Relaxed structures from a DFT study of Ti on Al's site at the inversion domain boundary of the type IDB* on (10-10) in AlN (P63mc)

They can include metastable forms and reference structures, such as a clean host or a free molecule. Learned potentials proposed many of the starting structures, and made any amorphous part.

A guest at one site (Al167N168Ti, charge +1), relaxed in r2SCAN:
336
Lattice="9.3213 0 0 0 9.9579 0 0 0 37.7299" pbc="T T T"
Al -0.001 4.943 0.85
Al 3.107 4.943 0.85
Al 6.214 4.944 0.848
Al -0.001 9.921 0.85
Al 3.107 9.921 0.85
Al 6.214 9.921 0.849
N -0.001 3.043 0.861
N 3.107 3.043 0.861
N 6.214 3.044 0.857
N 0 8.022 0.863
N 3.107 8.022 0.863
N 6.214 8.022 0.863
Al 1.553 2.452 1.738
Al 4.663 2.452 1.737
Al 7.764 2.452 1.737
Al 1.553 7.43 1.744
Al 4.661 7.431 1.746
Al 7.767 7.431 1.746
N 1.553 0.553 1.76
N 4.661 0.553 1.759
N 7.767 0.553 1.759
N 1.553 5.53 1.76
N 4.661 5.532 1.758
N 7.767 5.532 1.758
N 4.665 3.042 3.544
N 7.763 3.042 3.544
Al 1.553 4.945 3.541
Al 4.664 4.945 3.54
Al 7.763 4.945 3.54
Al 1.553 9.916 3.539
Al 4.666 9.917 3.539
Al 7.762 9.917 3.539
N 1.553 3.04 3.554
N 1.553 8.019 3.553
N 4.661 8.019 3.555
N 7.767 8.019 3.555
Al 3.117 2.438 4.398
Al 6.214 2.447 4.431
Al 9.311 2.438 4.398
N -0.001 5.531 4.449
N 3.107 5.531 4.449
Al -0.001 7.43 4.432
Al 3.107 7.43 4.432
Al 6.214 7.426 4.438
N -0.001 0.549 4.45
N 3.107 0.549 4.45
N 6.214 0.551 4.452
N 6.214 5.528 4.452
N 3.148 3.053 6.22
N 6.214 3.051 6.236
N 9.28 3.053 6.22
Al 6.214 4.944 6.246
Al 3.127 4.97 6.237
Al 9.301 4.97 6.237
N 0.007 8.023 6.247
N 3.099 8.023 6.247
N 6.214 8.026 6.242
Al 3.129 9.909 6.234
Al 6.214 9.911 6.243
Al 9.299 9.909 6.234
N 4.661 0.541 7.119
N 7.767 0.541 7.119
N 1.553 0.577 7.118
Ti 1.553 2.523 7.131
Al 4.693 2.454 7.122
Al 7.735 2.454 7.122
N 1.553 5.468 7.129
N 4.663 5.523 7.122
N 7.765 5.523 7.122
Al 1.553 7.42 7.114
Al 4.664 7.445 7.118
Al 7.763 7.445 7.118
Al 1.553 0.612 9.035
Al 4.664 0.633 9.008
Al 7.764 0.633 9.008
N 1.553 2.565 9.037
N 4.661 2.558 8.994
N 7.767 2.558 8.994
Al 1.553 5.62 9.021
Al 4.664 5.624 9.008
Al 7.764 5.624 9.008
N 1.553 7.538 8.986
N 4.661 7.543 8.993
N 7.767 7.543 8.993
N 3.108 0.054 9.869
N 6.214 0.054 9.871
N 9.32 0.054 9.869
Al 6.214 3.145 9.874
Al 3.14 3.155 9.901
Al 9.288 3.155 9.901
N 3.109 5.034 9.874
N 6.214 5.033 9.87
N 9.319 5.034 9.874
Al 3.11 8.115 9.869
Al 6.214 8.121 9.871
Al 9.318 8.115 9.869
Al 3.109 0.65 11.686
Al 9.319 0.65 11.686
Al 6.214 0.652 11.68
N 3.11 2.548 11.67
N 9.318 2.548 11.67
N 6.214 2.55 11.661
Al 3.108 5.635 11.685
Al 6.214 5.632 11.679
Al 9.32 5.635 11.685
N 0 7.531 11.659
N 3.106 7.531 11.659
N 6.214 7.529 11.66
N 1.553 0.06 12.558
N 4.661 0.059 12.559
N 7.767 0.059 12.559
Al 1.553 3.139 12.575
Al 4.665 3.138 12.577
Al 7.763 3.138 12.577
N 1.553 5.039 12.559
N 4.661 5.038 12.559
N 7.767 5.038 12.559
Al 1.553 8.117 12.569
Al 4.662 8.116 12.569
Al 7.766 8.116 12.569
Al 1.553 0.648 14.367
Al 4.661 0.647 14.367
Al 7.767 0.647 14.367
N 1.553 2.547 14.354
N 4.661 2.547 14.356
N 7.767 2.547 14.356
Al 1.553 5.628 14.367
Al 4.661 5.628 14.367
Al 7.767 5.628 14.367
N 1.553 7.527 14.351
N 4.66 7.527 14.352
N 7.768 7.527 14.352
N 0 0.057 15.249
N 3.107 0.057 15.249
N 6.214 0.057 15.25
N 0 5.036 15.249
N 3.107 5.036 15.249
N 6.214 5.036 15.25
Al 0 3.137 15.262
Al 3.107 3.137 15.262
Al 6.214 3.137 15.264
Al 0 8.116 15.259
Al 3.107 8.116 15.259
Al 6.214 8.115 15.26
N 0 2.546 17.044
N 3.107 2.546 17.044
N 6.214 2.546 17.045
N 0 7.525 17.043
N 3.107 7.525 17.043
N 6.214 7.525 17.043
Al 0 0.647 17.053
Al 3.107 0.647 17.053
Al 6.214 0.646 17.054
Al 0 5.626 17.053
Al 3.107 5.626 17.053
Al 6.214 5.626 17.054
N 1.553 0.057 17.939
N 4.66 0.057 17.939
N 7.768 0.057 17.939
Al 1.553 3.136 17.948
Al 4.66 3.136 17.949
Al 7.768 3.136 17.949
N 1.553 5.036 17.939
N 4.66 5.036 17.939
N 7.768 5.036 17.939
Al 1.553 8.115 17.947
Al 4.66 8.115 17.947
Al 7.768 8.115 17.948
Al 1.553 0.646 19.74
Al 4.66 0.646 19.74
Al 7.768 0.646 19.74
N 1.553 2.546 19.734
N 4.66 2.546 19.734
N 7.768 2.546 19.734
Al 1.553 5.625 19.74
Al 4.66 5.625 19.74
Al 7.768 5.625 19.74
N 1.553 7.525 19.733
N 4.66 7.525 19.733
N 7.768 7.525 19.733
N 0 0.057 20.629
N 3.107 0.057 20.629
N 6.214 0.057 20.629
Al 0 3.137 20.635
Al 3.107 3.137 20.635
Al 6.214 3.137 20.635
N 0 5.036 20.629
N 3.107 5.036 20.629
N 6.214 5.036 20.629
Al 0 8.116 20.634
Al 3.107 8.116 20.634
Al 6.214 8.116 20.634
Al 0 0.646 22.428
Al 3.107 0.646 22.428
Al 6.214 0.646 22.428
N 0 2.547 22.424
N 3.107 2.547 22.424
N 6.214 2.547 22.424
Al 0 5.625 22.428
Al 3.107 5.625 22.428
Al 6.214 5.625 22.428
N 0 7.526 22.423
N 3.107 7.526 22.423
N 6.214 7.526 22.423
N 1.553 0.059 23.319
N 4.66 0.059 23.319
N 7.768 0.059 23.319
Al 1.553 3.141 23.317
Al 4.66 3.141 23.317
Al 7.768 3.141 23.317
N 1.553 5.038 23.319
N 4.66 5.038 23.319
N 7.768 5.038 23.319
Al 1.553 8.12 23.317
Al 4.66 8.12 23.317
Al 7.768 8.12 23.317
Al 1.553 0.653 25.12
Al 4.66 0.653 25.12
Al 7.768 0.653 25.12
N 1.553 2.542 25.11
N 4.66 2.542 25.11
N 7.768 2.542 25.11
Al 1.553 5.632 25.12
Al 4.66 5.632 25.12
Al 7.768 5.632 25.12
N 1.553 7.521 25.11
N 4.66 7.521 25.11
N 7.768 7.521 25.11
N 0 0.07 25.982
N 3.107 0.07 25.982
N 6.214 0.07 25.982
Al 0 3.129 25.978
Al 3.107 3.129 25.978
Al 6.214 3.129 25.978
N 0 5.049 25.982
N 3.107 5.049 25.982
N 6.214 5.049 25.982
Al 0 8.108 25.978
Al 3.107 8.108 25.978
Al 6.214 8.108 25.978
N 0 3.033 27.858
N 3.107 3.033 27.858
N 6.214 3.033 27.858
Al 0 4.953 27.861
Al 3.107 4.953 27.861
Al 6.214 4.953 27.861
N 0 8.012 27.858
N 3.107 8.012 27.858
N 6.214 8.012 27.858
Al 0 9.932 27.861
Al 3.107 9.932 27.861
Al 6.214 9.932 27.861
N 1.553 0.561 28.731
N 4.66 0.561 28.731
N 7.768 0.561 28.731
Al 1.553 2.45 28.718
Al 4.66 2.45 28.718
Al 7.767 2.45 28.718
N 1.553 5.54 28.731
N 4.66 5.54 28.731
N 7.768 5.54 28.731
Al 1.553 7.429 28.719
Al 4.66 7.429 28.719
Al 7.767 7.429 28.719
N 1.553 3.044 30.522
N 4.66 3.044 30.522
N 7.767 3.044 30.522
Al 1.553 4.941 30.522
Al 4.66 4.941 30.522
Al 7.767 4.941 30.522
N 1.553 8.023 30.522
N 4.66 8.023 30.522
N 7.767 8.023 30.522
Al 1.553 9.92 30.522
Al 4.66 9.92 30.522
Al 7.767 9.92 30.522
N 0 0.555 31.418
N 3.107 0.555 31.418
N 6.214 0.555 31.418
Al 0 2.456 31.41
Al 3.107 2.456 31.41
Al 6.214 2.456 31.41
N 0 5.534 31.417
N 3.107 5.534 31.417
N 6.214 5.534 31.417
Al 0 7.435 31.411
Al 3.107 7.435 31.411
Al 6.214 7.435 31.411
N 0 3.045 33.211
N 3.107 3.045 33.211
N 6.214 3.045 33.212
Al 0 4.944 33.205
Al 3.107 4.944 33.205
Al 6.214 4.944 33.205
N 0 8.024 33.212
N 3.107 8.024 33.212
N 6.214 8.024 33.212
Al 0 9.923 33.205
Al 3.107 9.923 33.205
Al 6.214 9.923 33.205
N 1.553 0.556 34.108
N 4.66 0.556 34.108
N 7.768 0.556 34.108
Al 1.553 2.455 34.098
Al 4.66 2.455 34.098
Al 7.768 2.455 34.098
N 1.553 5.534 34.108
N 4.66 5.535 34.107
N 7.768 5.535 34.107
Al 1.553 7.434 34.099
Al 4.66 7.434 34.099
Al 7.768 7.434 34.099
N 1.553 3.045 35.901
N 4.66 3.045 35.901
N 7.768 3.045 35.901
Al 1.553 4.944 35.891
Al 4.66 4.944 35.891
Al 7.768 4.944 35.891
N 1.553 8.023 35.902
N 4.66 8.024 35.902
N 7.768 8.024 35.902
Al 1.553 9.923 35.892
Al 4.66 9.923 35.891
Al 7.768 9.923 35.891
N 0 0.555 36.798
N 3.107 0.555 36.798
N 6.214 0.555 36.798
Al 0 2.454 36.785
Al 3.107 2.454 36.785
Al 6.214 2.454 36.783
N 0 5.534 36.798
N 3.107 5.534 36.798
N 6.214 5.534 36.797
Al 0 7.433 36.787
Al 3.107 7.433 36.787
Al 6.214 7.433 36.787

A guest at one site (Al167N168Ti, charge +1), relaxed in r2SCAN:
336
Lattice="9.3213 0 0 0 9.9579 0 0 0 37.7299" pbc="T T T"
Al 0 9.916 0.845
Al 3.11 9.917 0.844
Al 6.21 9.917 0.844
N 0 3.038 0.864
N 3.107 3.039 0.863
N 6.213 3.039 0.863
Al 0 4.938 0.851
Al 3.108 4.939 0.85
Al 6.212 4.939 0.851
N 0 8.018 0.863
N 3.107 8.018 0.862
N 6.213 8.018 0.862
Al 4.66 2.45 1.747
Al 1.555 2.45 1.742
Al 7.766 2.45 1.742
Al 1.555 7.424 1.74
Al 4.66 7.426 1.746
Al 7.766 7.424 1.74
N 1.555 0.549 1.753
N 4.66 0.549 1.759
N 7.766 0.549 1.753
N 1.553 5.526 1.761
N 4.66 5.527 1.761
N 7.767 5.526 1.761
Al 1.56 4.939 3.543
Al 4.66 4.937 3.545
Al 7.761 4.939 3.543
Al 1.58 9.908 3.52
Al 4.66 9.917 3.54
Al 7.74 9.908 3.52
N 1.556 3.036 3.553
N 4.66 3.035 3.555
N 7.765 3.036 3.553
N 1.553 8.015 3.552
N 4.66 8.018 3.553
N 7.767 8.015 3.552
N 0 0.555 4.419
Al 3.11 2.448 4.44
Al 6.211 2.448 4.44
Al 0 2.481 4.426
Al 0 7.407 4.41
Al 3.111 7.418 4.436
Al 6.21 7.418 4.436
N 3.106 0.546 4.453
N 6.215 0.546 4.453
N 0 5.518 4.454
N 3.107 5.524 4.452
N 6.213 5.525 4.452
N 0 3.022 6.246
N 3.109 3.044 6.243
N 6.211 3.044 6.243
Al 3.113 4.937 6.249
Al 6.207 4.937 6.249
N 0 8.019 6.242
N 3.107 8.023 6.24
N 6.214 8.023 6.24
Al 3.137 9.906 6.24
Al 6.183 9.906 6.24
Al 0 4.932 6.252
Ti 0 9.949 6.257
N 4.66 0.543 7.123
N 1.584 0.55 7.14
N 7.737 0.55 7.14
Al 1.568 2.507 7.134
Al 4.66 2.466 7.121
Al 7.753 2.507 7.134
N 1.552 5.507 7.121
N 4.66 5.519 7.12
N 7.768 5.507 7.121
Al 1.577 7.419 7.125
Al 4.66 7.434 7.119
Al 7.744 7.419 7.125
Al 4.66 0.643 9.014
Al 1.561 0.66 9.05
Al 7.759 0.66 9.05
N 1.554 2.568 9
N 4.66 2.562 8.994
N 7.767 2.568 9
Al 1.553 5.618 9.015
Al 4.66 5.622 9.009
Al 7.767 5.618 9.015
N 1.553 7.542 8.989
N 4.66 7.544 8.991
N 7.767 7.542 8.989
N 0 0.059 9.869
N 3.11 0.056 9.876
N 6.211 0.056 9.876
Al 0 3.152 9.881
Al 3.114 3.15 9.877
Al 6.207 3.15 9.877
N 0 5.037 9.872
N 3.107 5.037 9.871
N 6.213 5.037 9.871
Al 0 8.121 9.869
Al 3.109 8.122 9.87
Al 6.212 8.122 9.871
Al 0 0.654 11.688
Al 3.11 0.655 11.687
Al 6.211 0.655 11.687
N 0 2.551 11.662
N 3.107 2.552 11.662
N 6.213 2.552 11.662
Al 0 5.636 11.682
Al 3.107 5.635 11.68
Al 6.213 5.635 11.68
N 0 7.533 11.657
N 3.107 7.531 11.659
N 6.214 7.531 11.659
N 1.554 0.061 12.559
N 4.66 0.06 12.562
N 7.767 0.061 12.559
Al 1.554 3.141 12.57
Al 4.66 3.141 12.571
Al 7.767 3.141 12.57
N 1.553 5.041 12.557
N 4.66 5.041 12.558
N 7.767 5.041 12.557
Al 1.554 8.118 12.567
Al 4.66 8.117 12.568
Al 7.767 8.118 12.567
Al 1.553 0.65 14.366
Al 4.66 0.65 14.367
Al 7.767 0.65 14.366
N 1.553 2.549 14.352
N 4.66 2.549 14.353
N 7.767 2.549 14.352
Al 1.553 5.629 14.364
Al 4.66 5.629 14.364
Al 7.767 5.629 14.364
N 1.553 7.529 14.351
N 4.66 7.528 14.351
N 7.767 7.529 14.351
N 0 0.059 15.248
N 3.106 0.059 15.249
N 6.214 0.059 15.249
N 0 5.038 15.248
N 3.107 5.038 15.248
N 6.214 5.038 15.248
Al 0 3.139 15.259
Al 3.107 3.139 15.259
Al 6.214 3.139 15.259
Al 0 8.117 15.258
Al 3.107 8.117 15.258
Al 6.214 8.117 15.258
N 0 2.548 17.042
N 3.107 2.548 17.043
N 6.214 2.548 17.043
N 0 7.527 17.042
N 3.107 7.527 17.042
N 6.214 7.527 17.042
Al 0 0.648 17.052
Al 3.107 0.648 17.052
Al 6.214 0.648 17.052
Al 0 5.627 17.051
Al 3.107 5.627 17.051
Al 6.214 5.627 17.051
N 1.553 0.058 17.939
N 4.66 0.058 17.939
N 7.767 0.058 17.939
Al 1.553 3.138 17.946
Al 4.66 3.138 17.946
Al 7.767 3.138 17.946
N 1.553 5.037 17.938
N 4.66 5.037 17.938
N 7.767 5.037 17.938
Al 1.553 8.116 17.946
Al 4.66 8.116 17.946
Al 7.767 8.116 17.946
Al 1.553 0.648 19.739
Al 4.66 0.648 19.739
Al 7.767 0.648 19.739
N 1.553 2.548 19.733
N 4.66 2.548 19.733
N 7.767 2.548 19.733
Al 1.553 5.627 19.738
Al 4.66 5.627 19.738
Al 7.767 5.627 19.738
N 1.553 7.527 19.732
N 4.66 7.526 19.732
N 7.767 7.527 19.732
N 0 0.058 20.628
N 3.107 0.058 20.628
N 6.214 0.058 20.628
Al 0 3.138 20.633
Al 3.107 3.138 20.632
Al 6.214 3.138 20.632
N 0 5.037 20.628
N 3.107 5.037 20.628
N 6.214 5.037 20.628
Al 0 8.117 20.632
Al 3.107 8.117 20.632
Al 6.214 8.117 20.632
Al 0 0.648 22.427
Al 3.107 0.648 22.427
Al 6.214 0.648 22.427
N 0 2.548 22.423
N 3.107 2.548 22.423
N 6.214 2.548 22.423
Al 0 5.627 22.427
Al 3.107 5.627 22.427
Al 6.214 5.627 22.427
N 0 7.527 22.422
N 3.107 7.527 22.422
N 6.214 7.527 22.422
N 1.553 0.06 23.318
N 4.66 0.06 23.318
N 7.767 0.06 23.318
Al 1.553 3.142 23.315
Al 4.66 3.142 23.315
Al 7.767 3.142 23.315
N 1.553 5.039 23.318
N 4.66 5.039 23.318
N 7.767 5.039 23.318
Al 1.553 8.121 23.315
Al 4.66 8.121 23.315
Al 7.767 8.121 23.315
Al 1.553 0.654 25.119
Al 4.66 0.654 25.119
Al 7.767 0.654 25.119
N 1.553 2.543 25.11
N 4.66 2.543 25.11
N 7.767 2.543 25.11
Al 1.553 5.633 25.119
Al 4.66 5.633 25.119
Al 7.767 5.633 25.119
N 1.553 7.522 25.109
N 4.66 7.522 25.109
N 7.767 7.522 25.109
N 0 0.071 25.982
N 3.107 0.071 25.982
N 6.214 0.071 25.982
Al 0 3.13 25.976
Al 3.107 3.13 25.976
Al 6.214 3.13 25.976
N 0 5.05 25.982
N 3.107 5.05 25.982
N 6.214 5.05 25.982
Al 0 8.109 25.976
Al 3.107 8.109 25.976
Al 6.214 8.109 25.976
N 0 3.033 27.858
N 3.107 3.033 27.858
N 6.214 3.033 27.858
Al 0 4.954 27.86
Al 3.107 4.954 27.86
Al 6.214 4.954 27.86
N 0 8.012 27.858
N 3.107 8.012 27.858
N 6.214 8.012 27.858
Al 0 9.932 27.86
Al 3.107 9.932 27.86
Al 6.214 9.932 27.86
N 1.553 0.561 28.73
N 4.66 0.561 28.73
N 7.767 0.561 28.73
Al 1.553 2.45 28.717
Al 4.66 2.45 28.717
Al 7.767 2.45 28.717
N 1.553 5.539 28.731
N 4.66 5.539 28.731
N 7.767 5.539 28.731
Al 1.553 7.429 28.717
Al 4.66 7.429 28.717
Al 7.767 7.429 28.717
N 1.553 3.043 30.522
N 4.66 3.043 30.522
N 7.767 3.043 30.522
Al 1.553 4.94 30.521
Al 4.66 4.94 30.521
Al 7.767 4.94 30.521
N 1.553 8.022 30.522
N 4.66 8.022 30.522
N 7.767 8.022 30.522
Al 1.553 9.919 30.521
Al 4.66 9.919 30.521
Al 7.767 9.919 30.521
N 0 0.554 31.417
N 3.107 0.554 31.417
N 6.214 0.554 31.417
Al 0 2.455 31.409
Al 3.107 2.455 31.409
Al 6.214 2.455 31.409
N 0 5.533 31.418
N 3.107 5.533 31.418
N 6.214 5.533 31.418
Al 0 7.434 31.409
Al 3.107 7.434 31.409
Al 6.214 7.434 31.409
N 0 3.043 33.212
N 3.107 3.043 33.212
N 6.214 3.043 33.212
Al 0 4.942 33.204
Al 3.107 4.942 33.204
Al 6.214 4.942 33.204
N 0 8.022 33.212
N 3.107 8.022 33.212
N 6.214 8.022 33.212
Al 0 9.921 33.203
Al 3.107 9.921 33.203
Al 6.214 9.921 33.203
N 1.553 0.553 34.107
N 4.66 0.553 34.106
N 7.767 0.553 34.107
Al 1.553 2.453 34.098
Al 4.66 2.453 34.097
Al 7.767 2.453 34.098
N 1.553 5.532 34.108
N 4.66 5.532 34.108
N 7.767 5.532 34.108
Al 1.553 7.432 34.098
Al 4.66 7.432 34.097
Al 7.767 7.432 34.098
N 1.553 3.041 35.902
N 4.66 3.042 35.902
N 7.767 3.041 35.902
Al 1.553 4.941 35.891
Al 4.66 4.941 35.891
Al 7.767 4.941 35.891
N 1.553 8.02 35.902
N 4.66 8.021 35.902
N 7.767 8.02 35.902
Al 1.553 9.92 35.889
Al 4.66 9.92 35.888
Al 7.767 9.92 35.889
N 0 0.551 36.797
N 3.107 0.552 36.796
N 6.213 0.552 36.796
Al 0 2.451 36.785
Al 3.107 2.452 36.785
Al 6.213 2.452 36.785
N 0 5.53 36.8
N 3.107 5.53 36.799
N 6.214 5.53 36.799
Al 0 7.429 36.785
Al 3.107 7.429 36.785
Al 6.213 7.429 36.785

A guest at one site (Al167N168Ti, charge +1), relaxed in r2SCAN:
336
Lattice="9.3213 0 0 0 9.9579 0 0 0 37.7299" pbc="T T T"
Al 3.11 4.941 0.848
Al 6.209 4.941 0.848
Al 9.32 4.941 0.848
Al 3.111 9.913 0.848
Al 6.208 9.913 0.848
Al 9.32 9.911 0.848
N 3.111 3.039 0.856
N 6.209 3.039 0.856
N 9.32 3.037 0.862
N 3.107 8.016 0.864
N 6.213 8.016 0.864
N 9.32 8.016 0.863
Al 1.562 2.438 1.71
Al 4.66 2.446 1.746
Al 7.758 2.438 1.71
Al 1.553 7.428 1.745
Al 7.766 7.428 1.745
N 1.553 0.546 1.761
N 4.66 0.547 1.762
N 7.766 0.546 1.761
N 1.553 5.526 1.757
N 4.66 5.525 1.761
N 7.766 5.526 1.757
Al 4.66 7.426 1.751
N 1.582 3.047 3.535
N 7.738 3.047 3.535
Al 4.66 4.944 3.549
Al 1.568 4.978 3.544
Al 7.752 4.978 3.544
Al 1.578 9.902 3.538
Al 4.66 9.912 3.549
Al 7.742 9.902 3.538
N 4.66 3.039 3.55
N 1.55 8.01 3.556
N 4.66 8.015 3.554
N 7.769 8.01 3.556
Ti 9.32 2.483 4.449
Al 9.32 7.421 4.45
N 3.106 0.547 4.454
N 6.213 0.547 4.454
N 9.32 0.557 4.453
Al 3.137 2.437 4.459
Al 6.183 2.437 4.459
N 3.109 5.528 4.455
N 6.211 5.528 4.455
N 9.32 5.502 4.454
Al 3.112 7.427 4.452
Al 6.208 7.427 4.452
N 3.106 3.048 6.241
N 6.213 3.048 6.241
N 3.107 8.025 6.244
N 6.213 8.025 6.244
N 9.32 8.021 6.242
N 9.32 3.057 6.283
Al 3.11 4.942 6.262
Al 6.21 4.942 6.262
Al 9.32 4.973 6.279
Al -0.001 9.903 6.294
Al 3.11 9.912 6.264
Al 6.209 9.912 6.264
N 1.554 0.546 7.122
N 4.66 0.547 7.119
N 7.766 0.546 7.122
Al 1.58 2.459 7.15
Al 4.66 2.465 7.13
Al 7.739 2.459 7.15
N 1.556 5.521 7.123
N 4.66 5.52 7.121
N 7.763 5.521 7.123
Al 1.559 7.443 7.127
Al 4.66 7.441 7.125
Al 7.761 7.443 7.127
Al 1.554 0.637 9.022
Al 4.66 0.641 9.014
Al 7.766 0.637 9.022
N 1.555 2.56 9.005
N 4.66 2.564 8.996
N 7.765 2.56 9.005
Al 1.554 5.624 9.018
Al 4.66 5.622 9.013
Al 7.765 5.624 9.018
N 1.553 7.544 8.994
N 4.66 7.542 8.994
N 7.767 7.544 8.994
N -0.001 0.054 9.872
N 3.108 0.055 9.871
N 6.212 0.055 9.871
Al -0.001 3.146 9.878
Al 3.11 3.147 9.879
Al 6.21 3.147 9.879
N -0.001 5.035 9.869
N 3.107 5.035 9.871
N 6.213 5.035 9.871
Al -0.001 8.122 9.874
Al 3.108 8.123 9.873
Al 6.212 8.123 9.873
Al -0.001 0.654 11.682
Al 3.107 0.653 11.681
Al 6.212 0.653 11.681
N -0.001 2.551 11.663
N 3.107 2.551 11.664
N 6.212 2.551 11.664
Al -0.001 5.633 11.68
Al 3.107 5.634 11.68
Al 6.213 5.633 11.68
N -0.001 7.529 11.661
N 3.106 7.53 11.661
N 6.213 7.53 11.661
N 1.553 0.06 12.558
N 4.66 0.06 12.559
N 7.767 0.06 12.558
Al 1.553 3.139 12.569
Al 4.66 3.139 12.57
Al 7.767 3.139 12.569
N 1.553 5.039 12.558
N 4.66 5.039 12.559
N 7.767 5.039 12.558
Al 1.553 8.117 12.567
Al 4.66 8.117 12.568
Al 7.767 8.117 12.567
Al 1.553 0.649 14.363
Al 4.66 0.649 14.364
Al 7.767 0.649 14.363
N 1.553 2.549 14.353
N 4.66 2.549 14.354
N 7.767 2.549 14.353
Al 1.553 5.628 14.363
Al 4.66 5.629 14.363
Al 7.767 5.628 14.363
N 1.553 7.528 14.352
N 4.66 7.528 14.352
N 7.767 7.528 14.352
N -0.001 0.059 15.248
N 3.106 0.059 15.249
N 6.213 0.059 15.249
N -0.001 5.038 15.248
N 3.106 5.038 15.248
N 6.213 5.038 15.248
Al -0.001 3.138 15.257
Al 3.106 3.138 15.257
Al 6.213 3.138 15.257
Al -0.001 8.117 15.256
Al 3.106 8.117 15.257
Al 6.213 8.117 15.257
Al -0.001 0.648 17.049
Al 3.106 0.648 17.05
Al 6.213 0.648 17.05
N -0.001 2.548 17.043
N 3.106 2.548 17.043
N 6.213 2.548 17.043
Al -0.001 5.627 17.049
Al 3.106 5.627 17.049
Al 6.213 5.627 17.049
N -0.001 7.527 17.042
N 3.106 7.527 17.042
N 6.213 7.527 17.042
N 1.553 0.058 17.938
N 4.66 0.058 17.938
N 7.767 0.058 17.938
Al 1.553 3.138 17.944
Al 4.66 3.138 17.944
Al 7.767 3.138 17.944
N 1.553 5.037 17.938
N 4.66 5.037 17.938
N 7.767 5.037 17.938
Al 1.553 8.117 17.944
Al 4.66 8.117 17.944
Al 7.767 8.117 17.944
Al 1.553 0.649 19.736
Al 4.66 0.649 19.736
Al 7.767 0.649 19.736
N 1.553 2.548 19.733
N 4.66 2.548 19.733
N 7.767 2.548 19.733
Al 1.553 5.628 19.736
Al 4.66 5.628 19.736
Al 7.767 5.628 19.736
N 1.553 7.527 19.732
N 4.66 7.527 19.732
N 7.767 7.527 19.732
N -0.001 0.059 20.628
N 3.106 0.059 20.628
N 6.213 0.059 20.628
Al -0.001 3.139 20.63
Al 3.106 3.139 20.63
Al 6.213 3.139 20.63
N -0.001 5.038 20.628
N 3.106 5.038 20.628
N 6.213 5.038 20.628
Al -0.001 8.118 20.63
Al 3.106 8.118 20.63
Al 6.213 8.118 20.63
Al -0.001 0.649 22.424
Al 3.106 0.649 22.424
Al 6.213 0.649 22.424
N -0.001 2.55 22.422
N 3.106 2.55 22.422
N 6.213 2.55 22.422
Al -0.001 5.628 22.424
Al 3.106 5.628 22.424
Al 6.213 5.628 22.424
N -0.001 7.529 22.422
N 3.106 7.529 22.422
N 6.213 7.529 22.422
N 1.553 0.061 23.318
N 4.66 0.061 23.318
N 7.767 0.061 23.318
Al 1.553 3.143 23.312
Al 4.66 3.143 23.312
Al 7.767 3.143 23.312
N 1.553 5.04 23.318
N 4.66 5.04 23.318
N 7.767 5.04 23.318
Al 1.553 8.122 23.312
Al 4.66 8.122 23.312
Al 7.767 8.122 23.312
Al 1.553 0.656 25.116
Al 4.66 0.656 25.116
Al 7.767 0.656 25.116
N 1.553 2.545 25.109
N 4.66 2.545 25.109
N 7.767 2.545 25.109
Al 1.553 5.635 25.116
Al 4.66 5.635 25.116
Al 7.767 5.635 25.116
N 1.553 7.524 25.109
N 4.66 7.524 25.109
N 7.767 7.524 25.109
N -0.001 0.073 25.982
N 3.106 0.073 25.982
N 6.213 0.073 25.982
Al -0.001 3.132 25.974
Al 3.106 3.132 25.974
Al 6.213 3.132 25.974
N -0.001 5.052 25.981
N 3.106 5.052 25.981
N 6.213 5.052 25.981
Al -0.001 8.111 25.974
Al 3.106 8.111 25.974
Al 6.213 8.111 25.974
N -0.001 3.036 27.857
N 3.106 3.036 27.857
N 6.213 3.036 27.857
Al -0.001 4.956 27.857
Al 3.106 4.956 27.857
Al 6.213 4.956 27.857
N -0.001 8.015 27.857
N 3.106 8.015 27.857
N 6.213 8.015 27.858
Al -0.001 9.935 27.857
Al 3.106 9.935 27.857
Al 6.213 9.935 27.857
N 1.553 0.562 28.73
N 4.66 0.562 28.73
N 7.767 0.562 28.73
Al 1.553 2.452 28.714
Al 4.66 2.452 28.714
Al 7.767 2.452 28.714
N 1.553 5.541 28.73
N 4.66 5.541 28.73
N 7.767 5.541 28.73
Al 1.553 7.431 28.715
Al 4.66 7.431 28.715
Al 7.767 7.431 28.715
N 1.553 3.044 30.521
N 4.66 3.044 30.521
N 7.767 3.044 30.521
Al 1.553 4.941 30.518
Al 4.66 4.941 30.518
Al 7.767 4.941 30.518
N 1.553 8.023 30.522
N 4.66 8.023 30.522
N 7.767 8.023 30.522
Al 1.553 9.92 30.519
Al 4.66 9.92 30.519
Al 7.767 9.92 30.519
N -0.001 0.555 31.417
N 3.106 0.555 31.417
N 6.213 0.555 31.417
Al -0.001 2.456 31.406
Al 3.106 2.456 31.406
Al 6.213 2.456 31.406
N -0.001 5.534 31.417
N 3.106 5.534 31.417
N 6.213 5.534 31.417
Al -0.001 7.435 31.407
Al 3.106 7.435 31.407
Al 6.213 7.435 31.407
N -0.001 3.043 33.211
N 3.106 3.043 33.21
N 6.214 3.043 33.21
Al -0.001 4.943 33.201
Al 3.106 4.943 33.201
Al 6.213 4.943 33.201
N -0.001 8.022 33.212
N 3.106 8.022 33.212
N 6.213 8.022 33.212
Al -0.001 9.921 33.202
Al 3.106 9.921 33.201
Al 6.213 9.921 33.201
N 1.553 0.553 34.108
N 4.66 0.553 34.107
N 7.767 0.553 34.108
Al 1.553 2.453 34.094
Al 4.66 2.453 34.092
Al 7.767 2.453 34.094
N 1.553 5.532 34.107
N 4.66 5.532 34.107
N 7.767 5.532 34.107
Al 1.553 7.432 34.096
Al 4.66 7.432 34.096
Al 7.767 7.432 34.096
N 1.553 3.041 35.901
N 4.66 3.042 35.897
N 7.766 3.041 35.901
Al 1.553 4.941 35.889
Al 4.66 4.942 35.888
Al 7.766 4.941 35.889
N 1.553 8.019 35.902
N 4.66 8.02 35.902
N 7.767 8.019 35.902
Al 1.553 9.918 35.889
Al 4.66 9.918 35.888
Al 7.766 9.918 35.889
N 3.106 0.55 36.798
N 6.213 0.55 36.798
N 9.32 0.551 36.8
Al 3.109 2.449 36.778
Al 6.21 2.449 36.778
Al 9.32 2.449 36.777
N -0.001 5.528 36.799
N 3.106 5.529 36.798
N 6.213 5.529 36.798
Al 3.107 7.429 36.785
Al 6.213 7.429 36.785
Al 9.32 7.428 36.784
